Relaxed structures from a DFT study of atomic H adsorbed on Ir(111) precovered with 3.9 I per nm²

They can include metastable forms and reference structures, such as a clean host or a free molecule. Learned potentials proposed many of the starting structures, and made any amorphous part.

A slab (HI4Ir96), relaxed in rev-vdW-DF2 with the first 64 atoms held:
101
Lattice="10.9144 0 0 -5.4572 9.4522 0 0 0 27.5" pbc="T T F"
Ir 1.364 0.788 6
Ir 4.093 0.788 6
Ir 6.822 0.788 6
Ir 9.55 0.788 6
Ir 0 3.151 6
Ir 2.729 3.151 6
Ir 5.457 3.151 6
Ir 8.186 3.151 6
Ir -1.364 5.514 6
Ir 1.364 5.514 6
Ir 4.093 5.514 6
Ir 6.822 5.514 6
Ir -2.729 7.877 6
Ir 0 7.877 6
Ir 2.729 7.877 6
Ir 5.457 7.877 6
Ir 0 0 8.228
Ir 2.729 0 8.228
Ir 5.457 0 8.228
Ir 8.186 0 8.228
Ir -1.364 2.363 8.228
Ir 1.364 2.363 8.228
Ir 4.093 2.363 8.228
Ir 6.822 2.363 8.228
Ir -2.729 4.726 8.228
Ir 0 4.726 8.228
Ir 2.729 4.726 8.228
Ir 5.457 4.726 8.228
Ir -4.093 7.089 8.228
Ir -1.364 7.089 8.228
Ir 1.364 7.089 8.228
Ir 4.093 7.089 8.228
Ir 0 1.575 10.456
Ir 2.729 1.575 10.456
Ir 5.457 1.575 10.456
Ir 8.186 1.575 10.456
Ir -1.364 3.938 10.456
Ir 1.364 3.938 10.456
Ir 4.093 3.938 10.456
Ir 6.822 3.938 10.456
Ir -2.729 6.301 10.456
Ir 0 6.301 10.456
Ir 2.729 6.301 10.456
Ir 5.457 6.301 10.456
Ir -4.093 8.665 10.456
Ir -1.364 8.665 10.456
Ir 1.364 8.665 10.456
Ir 4.093 8.665 10.456
Ir 1.364 0.788 12.684
Ir 4.093 0.788 12.684
Ir 6.822 0.788 12.684
Ir 9.55 0.788 12.684
Ir 0 3.151 12.684
Ir 2.729 3.151 12.684
Ir 5.457 3.151 12.684
Ir 8.186 3.151 12.684
Ir -1.364 5.514 12.684
Ir 1.364 5.514 12.684
Ir 4.093 5.514 12.684
Ir 6.822 5.514 12.684
Ir -2.729 7.877 12.684
Ir 0 7.877 12.684
Ir 2.729 7.877 12.684
Ir 5.457 7.877 12.684
Ir -1.357 2.363 14.894
Ir 1.366 2.365 14.889
Ir 4.098 2.359 14.892
Ir 6.824 2.362 14.888
Ir 0.007 4.728 14.904
Ir 5.463 4.723 14.892
Ir -4.083 7.083 14.895
Ir -1.357 7.085 14.899
Ir 1.366 7.082 14.904
Ir 4.092 7.086 14.889
Ir -2.719 9.446 14.895
Ir 2.733 9.446 14.894
Ir -2.715 4.723 14.962
Ir 2.733 4.723 14.962
Ir -5.448 9.447 14.955
Ir 0.009 9.441 14.962
Ir 0.011 1.539 17.099
Ir 5.469 1.541 17.101
Ir 2.74 1.571 17.058
Ir 8.194 1.571 17.058
Ir -1.38 3.938 17.107
Ir 1.404 3.936 17.105
Ir 4.081 3.945 17.106
Ir 6.857 3.945 17.101
Ir -2.727 6.267 17.105
Ir 0.009 6.296 17.115
Ir 2.751 6.268 17.105
Ir 5.467 6.294 17.058
Ir -4.108 8.673 17.105
Ir -1.334 8.681 17.105
Ir 1.357 8.678 17.107
Ir 4.13 8.673 17.099
H 0.015 6.293 18.717
I 0.012 3.103 19.347
I 5.467 3.145 19.35
I -2.759 7.894 19.348
I 2.775 7.89 19.347

A slab (HI4Ir96), relaxed in rev-vdW-DF2 with the first 64 atoms held:
101
Lattice="10.9144 0 0 -5.4572 9.4522 0 0 0 27.5" pbc="T T F"
Ir 1.364 0.788 6
Ir 4.093 0.788 6
Ir 6.822 0.788 6
Ir 9.55 0.788 6
Ir 0 3.151 6
Ir 2.729 3.151 6
Ir 5.457 3.151 6
Ir 8.186 3.151 6
Ir -1.364 5.514 6
Ir 1.364 5.514 6
Ir 4.093 5.514 6
Ir 6.822 5.514 6
Ir -2.729 7.877 6
Ir 0 7.877 6
Ir 2.729 7.877 6
Ir 5.457 7.877 6
Ir 0 0 8.228
Ir 2.729 0 8.228
Ir 5.457 0 8.228
Ir 8.186 0 8.228
Ir -1.364 2.363 8.228
Ir 1.364 2.363 8.228
Ir 4.093 2.363 8.228
Ir 6.822 2.363 8.228
Ir -2.729 4.726 8.228
Ir 0 4.726 8.228
Ir 2.729 4.726 8.228
Ir 5.457 4.726 8.228
Ir -4.093 7.089 8.228
Ir -1.364 7.089 8.228
Ir 1.364 7.089 8.228
Ir 4.093 7.089 8.228
Ir 0 1.575 10.456
Ir 2.729 1.575 10.456
Ir 5.457 1.575 10.456
Ir 8.186 1.575 10.456
Ir -1.364 3.938 10.456
Ir 1.364 3.938 10.456
Ir 4.093 3.938 10.456
Ir 6.822 3.938 10.456
Ir -2.729 6.301 10.456
Ir 0 6.301 10.456
Ir 2.729 6.301 10.456
Ir 5.457 6.301 10.456
Ir -4.093 8.665 10.456
Ir -1.364 8.665 10.456
Ir 1.364 8.665 10.456
Ir 4.093 8.665 10.456
Ir 1.364 0.788 12.684
Ir 4.093 0.788 12.684
Ir 6.822 0.788 12.684
Ir 9.55 0.788 12.684
Ir 0 3.151 12.684
Ir 2.729 3.151 12.684
Ir 5.457 3.151 12.684
Ir 8.186 3.151 12.684
Ir -1.364 5.514 12.684
Ir 1.364 5.514 12.684
Ir 4.093 5.514 12.684
Ir 6.822 5.514 12.684
Ir -2.729 7.877 12.684
Ir 0 7.877 12.684
Ir 2.729 7.877 12.684
Ir 5.457 7.877 12.684
Ir 5.458 0.004 14.885
Ir 4.105 2.349 14.917
Ir 1.377 2.372 14.919
Ir 6.821 2.365 14.911
Ir 9.548 2.363 14.929
Ir -2.727 4.724 14.887
Ir 0.004 4.713 14.907
Ir 2.731 4.716 14.889
Ir 5.466 4.731 14.928
Ir -4.076 7.09 14.908
Ir -1.352 7.079 14.932
Ir 1.368 7.097 14.912
Ir 4.091 7.077 14.914
Ir -2.737 9.448 14.917
Ir 2.745 9.444 14.913
Ir -5.445 9.451 14.886
Ir 0.018 1.579 17.071
Ir 5.426 1.59 17.1
Ir 8.237 1.573 17.091
Ir -1.348 3.907 17.105
Ir 1.382 3.889 17.101
Ir 4.111 3.923 17.069
Ir 6.812 3.939 17.103
Ir -2.699 6.308 17.104
Ir -0.012 6.329 17.093
Ir 2.761 6.294 17.083
Ir 5.453 6.261 17.096
Ir 1.363 8.641 17.084
Ir -4.048 8.686 17.098
Ir -1.365 8.66 17.069
Ir 4.091 8.676 17.082
Ir 2.738 1.565 17.169
H 2.749 1.554 18.771
I 6.808 0.744 19.33
I 1.415 5.504 19.331
I 5.444 7.913 19.331
I -2.718 4.727 19.372

A slab (HI4Ir96), relaxed in rev-vdW-DF2 with the first 64 atoms held:
101
Lattice="10.9144 0 0 -5.4572 9.4522 0 0 0 27.5" pbc="T T F"
Ir 1.364 0.788 6
Ir 4.093 0.788 6
Ir 6.822 0.788 6
Ir 9.55 0.788 6
Ir 0 3.151 6
Ir 2.729 3.151 6
Ir 5.457 3.151 6
Ir 8.186 3.151 6
Ir -1.364 5.514 6
Ir 1.364 5.514 6
Ir 4.093 5.514 6
Ir 6.822 5.514 6
Ir -2.729 7.877 6
Ir 0 7.877 6
Ir 2.729 7.877 6
Ir 5.457 7.877 6
Ir 0 0 8.228
Ir 2.729 0 8.228
Ir 5.457 0 8.228
Ir 8.186 0 8.228
Ir -1.364 2.363 8.228
Ir 1.364 2.363 8.228
Ir 4.093 2.363 8.228
Ir 6.822 2.363 8.228
Ir -2.729 4.726 8.228
Ir 0 4.726 8.228
Ir 2.729 4.726 8.228
Ir 5.457 4.726 8.228
Ir -4.093 7.089 8.228
Ir -1.364 7.089 8.228
Ir 1.364 7.089 8.228
Ir 4.093 7.089 8.228
Ir 0 1.575 10.456
Ir 2.729 1.575 10.456
Ir 5.457 1.575 10.456
Ir 8.186 1.575 10.456
Ir -1.364 3.938 10.456
Ir 1.364 3.938 10.456
Ir 4.093 3.938 10.456
Ir 6.822 3.938 10.456
Ir -2.729 6.301 10.456
Ir 0 6.301 10.456
Ir 2.729 6.301 10.456
Ir 5.457 6.301 10.456
Ir -4.093 8.665 10.456
Ir -1.364 8.665 10.456
Ir 1.364 8.665 10.456
Ir 4.093 8.665 10.456
Ir 1.364 0.788 12.684
Ir 4.093 0.788 12.684
Ir 6.822 0.788 12.684
Ir 9.55 0.788 12.684
Ir 0 3.151 12.684
Ir 2.729 3.151 12.684
Ir 5.457 3.151 12.684
Ir 8.186 3.151 12.684
Ir -1.364 5.514 12.684
Ir 1.364 5.514 12.684
Ir 4.093 5.514 12.684
Ir 6.822 5.514 12.684
Ir -2.729 7.877 12.684
Ir 0 7.877 12.684
Ir 2.729 7.877 12.684
Ir 5.457 7.877 12.684
Ir -1.354 2.362 14.891
Ir 1.373 2.361 14.905
Ir 4.091 2.355 14.907
Ir 6.822 2.359 14.886
Ir -2.718 4.71 14.929
Ir 0.008 4.731 14.905
Ir 5.459 4.723 14.89
Ir -4.086 7.092 14.902
Ir -1.355 7.096 14.899
Ir 1.364 7.08 14.907
Ir 4.09 7.085 14.892
Ir -5.455 9.449 14.948
Ir -2.721 9.449 14.89
Ir 0.015 9.443 14.95
Ir 2.732 9.442 14.896
Ir 2.731 4.723 14.964
Ir -0.009 1.544 17.089
Ir 5.488 1.548 17.088
Ir 2.737 1.571 17.088
Ir 8.195 1.571 17.056
Ir 1.397 3.946 17.108
Ir -1.389 3.954 17.098
Ir 4.085 3.952 17.108
Ir 6.861 3.957 17.098
Ir -2.731 6.284 17.062
Ir -0.014 6.303 17.131
Ir 2.749 6.266 17.106
Ir 5.487 6.301 17.06
Ir -4.09 8.631 17.115
Ir -1.345 8.646 17.11
Ir 1.356 8.676 17.105
Ir 4.132 8.667 17.101
H -0.059 6.342 18.733
I -0.035 3.126 19.337
I 5.503 3.166 19.344
I 2.77 7.893 19.34
I -2.722 9.41 19.366

A slab (HI4Ir96), relaxed in rev-vdW-DF2 with the first 64 atoms held:
101
Lattice="10.9144 0 0 -5.4572 9.4522 0 0 0 27.5" pbc="T T F"
Ir 1.364 0.788 6
Ir 4.093 0.788 6
Ir 6.822 0.788 6
Ir 9.55 0.788 6
Ir 0 3.151 6
Ir 2.729 3.151 6
Ir 5.457 3.151 6
Ir 8.186 3.151 6
Ir -1.364 5.514 6
Ir 1.364 5.514 6
Ir 4.093 5.514 6
Ir 6.822 5.514 6
Ir -2.729 7.877 6
Ir 0 7.877 6
Ir 2.729 7.877 6
Ir 5.457 7.877 6
Ir 0 0 8.228
Ir 2.729 0 8.228
Ir 5.457 0 8.228
Ir 8.186 0 8.228
Ir -1.364 2.363 8.228
Ir 1.364 2.363 8.228
Ir 4.093 2.363 8.228
Ir 6.822 2.363 8.228
Ir -2.729 4.726 8.228
Ir 0 4.726 8.228
Ir 2.729 4.726 8.228
Ir 5.457 4.726 8.228
Ir -4.093 7.089 8.228
Ir -1.364 7.089 8.228
Ir 1.364 7.089 8.228
Ir 4.093 7.089 8.228
Ir 0 1.575 10.456
Ir 2.729 1.575 10.456
Ir 5.457 1.575 10.456
Ir 8.186 1.575 10.456
Ir -1.364 3.938 10.456
Ir 1.364 3.938 10.456
Ir 4.093 3.938 10.456
Ir 6.822 3.938 10.456
Ir -2.729 6.301 10.456
Ir 0 6.301 10.456
Ir 2.729 6.301 10.456
Ir 5.457 6.301 10.456
Ir -4.093 8.665 10.456
Ir -1.364 8.665 10.456
Ir 1.364 8.665 10.456
Ir 4.093 8.665 10.456
Ir 1.364 0.788 12.684
Ir 4.093 0.788 12.684
Ir 6.822 0.788 12.684
Ir 9.55 0.788 12.684
Ir 0 3.151 12.684
Ir 2.729 3.151 12.684
Ir 5.457 3.151 12.684
Ir 8.186 3.151 12.684
Ir -1.364 5.514 12.684
Ir 1.364 5.514 12.684
Ir 4.093 5.514 12.684
Ir 6.822 5.514 12.684
Ir -2.729 7.877 12.684
Ir 0 7.877 12.684
Ir 2.729 7.877 12.684
Ir 5.457 7.877 12.684
Ir 0.011 0.002 14.934
Ir 5.468 0.007 14.918
Ir -1.354 2.357 14.888
Ir 1.363 2.354 14.893
Ir 4.097 2.363 14.89
Ir 6.827 2.36 14.892
Ir -2.719 4.716 14.95
Ir 0.008 4.737 14.917
Ir 2.738 4.711 14.943
Ir 5.463 4.736 14.908
Ir -1.365 7.081 14.902
Ir 1.371 7.085 14.89
Ir 4.106 7.091 14.905
Ir 6.82 7.087 14.884
Ir -2.719 9.437 14.931
Ir 2.727 9.44 14.912
Ir 0.011 1.542 17.095
Ir 2.739 1.564 17.064
Ir 5.469 1.552 17.084
Ir 8.199 1.56 17.057
Ir -1.379 3.941 17.105
Ir 1.412 3.947 17.108
Ir 6.863 3.927 17.09
Ir 4.07 3.953 17.108
Ir -2.718 6.284 17.104
Ir 0.02 6.278 17.087
Ir 2.752 6.292 17.071
Ir 5.443 6.309 17.096
Ir -4.078 8.678 17.113
Ir -1.378 8.691 17.092
Ir 1.414 8.672 17.095
Ir 4.082 8.669 17.153
H 4.057 8.712 18.754
I 0.007 3.124 19.339
I 5.469 3.099 19.339
I 0.047 7.86 19.332
I -4.072 7.084 19.365

A slab (HI4Ir96), relaxed in rev-vdW-DF2 with the first 64 atoms held:
101
Lattice="10.9144 0 0 -5.4572 9.4522 0 0 0 27.5" pbc="T T F"
Ir 1.364 0.788 6
Ir 4.093 0.788 6
Ir 6.822 0.788 6
Ir 9.55 0.788 6
Ir 0 3.151 6
Ir 2.729 3.151 6
Ir 5.457 3.151 6
Ir 8.186 3.151 6
Ir -1.364 5.514 6
Ir 1.364 5.514 6
Ir 4.093 5.514 6
Ir 6.822 5.514 6
Ir -2.729 7.877 6
Ir 0 7.877 6
Ir 2.729 7.877 6
Ir 5.457 7.877 6
Ir 0 0 8.228
Ir 2.729 0 8.228
Ir 5.457 0 8.228
Ir 8.186 0 8.228
Ir -1.364 2.363 8.228
Ir 1.364 2.363 8.228
Ir 4.093 2.363 8.228
Ir 6.822 2.363 8.228
Ir -2.729 4.726 8.228
Ir 0 4.726 8.228
Ir 2.729 4.726 8.228
Ir 5.457 4.726 8.228
Ir -4.093 7.089 8.228
Ir -1.364 7.089 8.228
Ir 1.364 7.089 8.228
Ir 4.093 7.089 8.228
Ir 0 1.575 10.456
Ir 2.729 1.575 10.456
Ir 5.457 1.575 10.456
Ir 8.186 1.575 10.456
Ir -1.364 3.938 10.456
Ir 1.364 3.938 10.456
Ir 4.093 3.938 10.456
Ir 6.822 3.938 10.456
Ir -2.729 6.301 10.456
Ir 0 6.301 10.456
Ir 2.729 6.301 10.456
Ir 5.457 6.301 10.456
Ir -4.093 8.665 10.456
Ir -1.364 8.665 10.456
Ir 1.364 8.665 10.456
Ir 4.093 8.665 10.456
Ir 1.364 0.788 12.684
Ir 4.093 0.788 12.684
Ir 6.822 0.788 12.684
Ir 9.55 0.788 12.684
Ir 0 3.151 12.684
Ir 2.729 3.151 12.684
Ir 5.457 3.151 12.684
Ir 8.186 3.151 12.684
Ir -1.364 5.514 12.684
Ir 1.364 5.514 12.684
Ir 4.093 5.514 12.684
Ir 6.822 5.514 12.684
Ir -2.729 7.877 12.684
Ir 0 7.877 12.684
Ir 2.729 7.877 12.684
Ir 5.457 7.877 12.684
Ir 5.463 0.002 14.887
Ir 8.192 0.002 14.891
Ir -1.358 2.35 14.943
Ir 1.368 2.376 14.919
Ir 4.098 2.352 14.949
Ir 6.831 2.37 14.904
Ir 0.003 4.72 14.887
Ir 2.737 4.715 14.907
Ir 5.462 4.726 14.882
Ir 8.185 4.716 14.903
Ir -4.092 7.092 14.93
Ir -1.348 7.075 14.908
Ir 1.372 7.096 14.915
Ir 4.093 7.078 14.926
Ir -2.73 9.449 14.888
Ir -5.448 9.451 14.893
Ir -0.022 1.593 17.107
Ir 2.767 1.573 17.103
Ir 5.438 1.565 17.092
Ir 8.231 1.577 17.101
Ir -1.367 3.927 17.117
Ir 1.368 3.915 17.093
Ir 4.102 3.921 17.103
Ir 6.831 3.934 17.087
Ir -2.702 6.311 17.114
Ir -0.01 6.335 17.085
Ir 2.765 6.326 17.095
Ir 5.464 6.322 17.113
Ir -4.072 8.62 17.099
Ir -1.359 8.648 17.06
Ir 1.38 8.645 17.083
Ir 4.111 8.655 17.067
H -2.057 5.126 18.285
I 6.834 0.74 19.342
I 1.373 0.763 19.338
I 1.357 5.503 19.334
I 5.467 4.734 19.372
